Relaxed crystal structures

Ba2CaO3 (P-3m1), relaxed in PBE0:
{"group": "P-3m1", "cell": {"a": 3.726, "c": 9.255}, "sites": [["Ba", "2d", "1/3", "2/3", 0.321], ["Ca", "1a", 0, 0, 0], ["O", "1b", 0, 0, 0.5], ["O", "2d", "1/3", "2/3", 0.8571]]}

Ba17Ca9PdO27 (Cm), relaxed in PBE0:
{"group": "Cm", "cell": {"a": 19.324, "b": 11.072, "c": 9.218, "beta": 91.66}, "sites": [["Ba", "2a", 0, 0, 0], ["Ba", "2a", 0.1031, 0, 0.3702], ["Ba", "2a", 0.3271, 0, 0.0278], ["Ba", "2a", 0.4395, 0, 0.3831], ["Ba", "2a", 0.6621, 0, 0.0332], ["Ba", "4b", 0.1098, 0.3405, 0.3838], ["Ba", "4b", 0.1644, 0.1685, 0.014], ["Ba", "4b", 0.2708, 0.1741, 0.3821], ["Ba", "4b", 0.3286, 0.3399, 0.0252], ["Ba", "4b", 0.4318, 0.3419, 0.373], ["Ba", "4b", 0.4938, 0.1707, 0.0295], ["Ca", "2a", 0.2167, 0, 0.6965], ["Ca", "2a", 0.5484, 0, 0.7115], ["Ca", "2a", 0.8754, 0, 0.689], ["Ca", "4b", 0.0477, 0.1712, 0.6915], ["Ca", "4b", 0.2143, 0.3447, 0.6927], ["Ca", "4b", 0.386, 0.1577, 0.7097], ["Pd", "2a", 0.7709, 0, 0.3766], ["O", "2a", 0.116, 0, 0.8465], ["O", "2a", 0.217, 0, 0.1989], ["O", "2a", 0.3298, 0, 0.5586], ["O", "2a", 0.4369, 0, 0.8436], ["O", "2a", 0.5498, 0, 0.1956], ["O", "2a", 0.6458, 0, 0.5853], ["O", "2a", 0.7698, 0, 0.8396], ["O", "2a", 0.9053, 0, 0.1681], ["O", "2a", 0.9947, 0, 0.5567], ["O", "4b", 0.058, 0.1735, 0.1955], ["O", "4b", 0.1023, 0.3308, 0.8538], ["O", "4b", 0.1601, 0.1687, 0.557], ["O", "4b", 0.2287, 0.365, 0.2326], ["O", "4b", 0.2759, 0.1712, 0.8384], ["O", "4b", 0.313, 0.3681, 0.5242], ["O", "4b", 0.3811, 0.1677, 0.202], ["O", "4b", 0.4343, 0.3323, 0.8332], ["O", "4b", 0.4906, 0.1713, 0.5575]]}

Ba17Ca9MnO27 (P3m1), relaxed in PBE0:
{"group": "P3m1", "cell": {"a": 11.124, "c": 9.275}, "sites": [["Ba", "1a", 0, 0, 0], ["Ba", "1b", "1/3", "2/3", 0.0027], ["Ba", "3d", 0.1122, 0.8878, 0.3548], ["Ba", "3d", 0.4428, 0.5572, 0.3621], ["Ba", "3d", 0.7755, 0.2245, 0.3497], ["Ba", "6e", 0.3411, 0.0063, 0.0037], ["Ca", "3d", 0.2217, 0.7783, 0.6842], ["Ca", "3d", 0.5534, 0.4466, 0.6736], ["Ca", "3d", 0.8922, 0.1078, 0.6743], ["Mn", "1c", "2/3", "1/3", 0.9079], ["O", "1a", 0, 0, 0.5403], ["O", "1b", "1/3", "2/3", 0.5465], ["O", "1c", "2/3", "1/3", 0.5353], ["O", "3d", 0.1103, 0.8897, 0.8228], ["O", "3d", 0.2216, 0.7784, 0.1782], ["O", "3d", 0.4453, 0.5547, 0.8236], ["O", "3d", 0.5467, 0.4533, 0.1918], ["O", "3d", 0.7641, 0.2359, 0.8325], ["O", "3d", 0.8891, 0.1109, 0.1817], ["O", "6e", 0.3328, 0.0025, 0.5415]]}

Ba17Ca9CrO27 (Cm), relaxed in PBE0:
{"group": "Cm", "cell": {"a": 19.292, "b": 11.104, "c": 9.199, "beta": 91.05}, "sites": [["Ba", "2a", 0, 0, 0], ["Ba", "2a", 0.1072, 0, 0.3664], ["Ba", "2a", 0.3302, 0, 0.0228], ["Ba", "2a", 0.4422, 0, 0.3775], ["Ba", "2a", 0.6664, 0, 0.0313], ["Ba", "4b", 0.1112, 0.3377, 0.3775], ["Ba", "4b", 0.1661, 0.1678, 0.0084], ["Ba", "4b", 0.2742, 0.1748, 0.3774], ["Ba", "4b", 0.3306, 0.338, 0.0206], ["Ba", "4b", 0.4363, 0.34, 0.3695], ["Ba", "4b", 0.4973, 0.1692, 0.022], ["Ca", "2a", 0.2202, 0, 0.6917], ["Ca", "2a", 0.5539, 0, 0.7038], ["Ca", "2a", 0.877, 0, 0.6824], ["Ca", "4b", 0.0507, 0.1695, 0.6879], ["Ca", "4b", 0.2177, 0.3433, 0.6881], ["Ca", "4b", 0.3895, 0.1577, 0.7042], ["Cr", "2a", 0.7727, 0, 0.3739], ["O", "2a", 0.1162, 0, 0.8422], ["O", "2a", 0.2194, 0, 0.1914], ["O", "2a", 0.3329, 0, 0.5547], ["O", "2a", 0.4408, 0, 0.8374], ["O", "2a", 0.5529, 0, 0.1914], ["O", "2a", 0.6536, 0, 0.5696], ["O", "2a", 0.7734, 0, 0.8348], ["O", "2a", 0.9018, 0, 0.1716], ["O", "2a", 0.998, 0, 0.5516], ["O", "4b", 0.0582, 0.171, 0.19], ["O", "4b", 0.1072, 0.3328, 0.8456], ["O", "4b", 0.1629, 0.1676, 0.5524], ["O", "4b", 0.2309, 0.3648, 0.2312], ["O", "4b", 0.278, 0.1698, 0.8339], ["O", "4b", 0.3166, 0.3675, 0.5184], ["O", "4b", 0.3849, 0.1672, 0.196], ["O", "4b", 0.4378, 0.3308, 0.8304], ["O", "4b", 0.4948, 0.1701, 0.5533]]}

Ba17Ca9SnO27 (P3m1), relaxed in PBE0:
{"group": "P3m1", "cell": {"a": 11.137, "c": 9.313}, "sites": [["Ba", "1a", 0, 0, 0], ["Ba", "1b", "1/3", "2/3", 0.0015], ["Ba", "3d", 0.1112, 0.8888, 0.6494], ["Ba", "3d", 0.4444, 0.5556, 0.6407], ["Ba", "3d", 0.7805, 0.2195, 0.6239], ["Ba", "6e", 0.3384, 0.0075, 0.0052], ["Ca", "3d", 0.2205, 0.7795, 0.323], ["Ca", "3d", 0.559, 0.441, 0.3097], ["Ca", "3d", 0.8916, 0.1084, 0.3223], ["Sn", "1c", "2/3", "1/3", 0.9284], ["O", "1a", 0, 0, 0.4669], ["O", "1b", "1/3", "2/3", 0.4723], ["O", "1c", "2/3", "1/3", 0.4563], ["O", "3d", 0.1114, 0.8886, 0.176], ["O", "3d", 0.222, 0.778, 0.8259], ["O", "3d", 0.4462, 0.5538, 0.1781], ["O", "3d", 0.571, 0.429, 0.8143], ["O", "3d", 0.7885, 0.2115, 0.198], ["O", "3d", 0.8874, 0.1126, 0.8238], ["O", "6e", 0.0076, 0.3369, 0.4696]]}

NaBa17Ca9O27 (Cm), relaxed in PBE0:
{"group": "Cm", "cell": {"a": 19.276, "b": 11.136, "c": 9.226, "beta": 90.39}, "sites": [["Na", "2a", 0, 0, 0], ["Ba", "2a", 0.1122, 0, 0.6271], ["Ba", "2a", 0.3331, 0, 0.988], ["Ba", "2a", 0.445, 0, 0.631], ["Ba", "2a", 0.6673, 0, 0.9797], ["Ba", "2a", 0.7787, 0, 0.6247], ["Ba", "4b", 0, 0.3292, 0.9889], ["Ba", "4b", 0.1118, 0.3346, 0.6214], ["Ba", "4b", 0.1639, 0.1638, 0.9848], ["Ba", "4b", 0.2789, 0.1673, 0.6288], ["Ba", "4b", 0.3369, 0.3375, 0.9854], ["Ba", "4b", 0.4461, 0.336, 0.6343], ["Ca", "2a", 0.2215, 0, 0.307], ["Ca", "2a", 0.5556, 0, 0.304], ["Ca", "2a", 0.8933, 0, 0.303], ["Ca", "4b", 0.0543, 0.161, 0.3011], ["Ca", "4b", 0.221, 0.3334, 0.3014], ["Ca", "4b", 0.3918, 0.1677, 0.3106], ["O", "2a", 0.0018, 0, 0.4497], ["O", "2a", 0.1102, 0, 0.1641], ["O", "2a", 0.2226, 0, 0.8055], ["O", "2a", 0.3338, 0, 0.4458], ["O", "2a", 0.4455, 0, 0.1627], ["O", "2a", 0.556, 0, 0.8055], ["O", "2a", 0.6663, 0, 0.4467], ["O", "2a", 0.7778, 0, 0.1666], ["O", "2a", 0.8864, 0, 0.8014], ["O", "4b", 0.0564, 0.1667, 0.8057], ["O", "4b", 0.1118, 0.3336, 0.1634], ["O", "4b", 0.1672, 0.1656, 0.4503], ["O", "4b", 0.2219, 0.3326, 0.8041], ["O", "4b", 0.274, 0.1679, 0.16], ["O", "4b", 0.3376, 0.3316, 0.4527], ["O", "4b", 0.3895, 0.1668, 0.8082], ["O", "4b", 0.4452, 0.3336, 0.166], ["O", "4b", 0.4994, 0.1662, 0.4498]]}

Ba17Ca9LaO27 (P3m1), relaxed in PBE0:
{"group": "P3m1", "cell": {"a": 11.15, "c": 9.219}, "sites": [["Ba", "1a", 0, 0, 0], ["Ba", "1b", "1/3", "2/3", 0.0008], ["Ba", "3d", 0.1112, 0.8888, 0.6453], ["Ba", "3d", 0.4451, 0.5549, 0.6432], ["Ba", "3d", 0.7775, 0.2225, 0.6444], ["Ba", "6e", 0.0011, 0.3332, 0.0023], ["Ca", "3d", 0.2219, 0.7781, 0.3228], ["Ca", "3d", 0.5563, 0.4437, 0.3205], ["Ca", "3d", 0.8918, 0.1082, 0.3257], ["La", "1c", "2/3", "1/3", 0.0004], ["O", "1a", 0, 0, 0.4613], ["O", "1b", "1/3", "2/3", 0.4736], ["O", "1c", "2/3", "1/3", 0.4642], ["O", "3d", 0.1105, 0.8895, 0.1841], ["O", "3d", 0.2224, 0.7776, 0.8185], ["O", "3d", 0.4437, 0.5563, 0.1819], ["O", "3d", 0.5645, 0.4355, 0.8416], ["O", "3d", 0.7689, 0.2311, 0.1646], ["O", "3d", 0.8889, 0.1111, 0.8219], ["O", "6e", 0.3349, 0.0032, 0.4631]]}

Ba17SrCa9O27 (P3m1), relaxed in PBE0:
{"group": "P3m1", "cell": {"a": 11.154, "c": 9.226}, "sites": [["Ba", "1a", 0, 0, 0], ["Ba", "1b", "1/3", "2/3", 0.0023], ["Ba", "3d", 0.1112, 0.8888, 0.3576], ["Ba", "3d", 0.4452, 0.5548, 0.3599], ["Ba", "3d", 0.7771, 0.2229, 0.3556], ["Ba", "6e", 0.3351, 0.0017, 0.9998], ["Sr", "1c", "2/3", "1/3", 0.0023], ["Ca", "3d", 0.2219, 0.7781, 0.6803], ["Ca", "3d", 0.5577, 0.4423, 0.6827], ["Ca", "3d", 0.8897, 0.1103, 0.6777], ["O", "1a", 0, 0, 0.5386], ["O", "1b", "1/3", "2/3", 0.5323], ["O", "1c", "2/3", "1/3", 0.5374], ["O", "3d", 0.1108, 0.8892, 0.8208], ["O", "3d", 0.2225, 0.7775, 0.1825], ["O", "3d", 0.4438, 0.5562, 0.8219], ["O", "3d", 0.5591, 0.4409, 0.1715], ["O", "3d", 0.7735, 0.2265, 0.8293], ["O", "3d", 0.889, 0.111, 0.18], ["O", "6e", 0.3335, 0.0017, 0.5374]]}
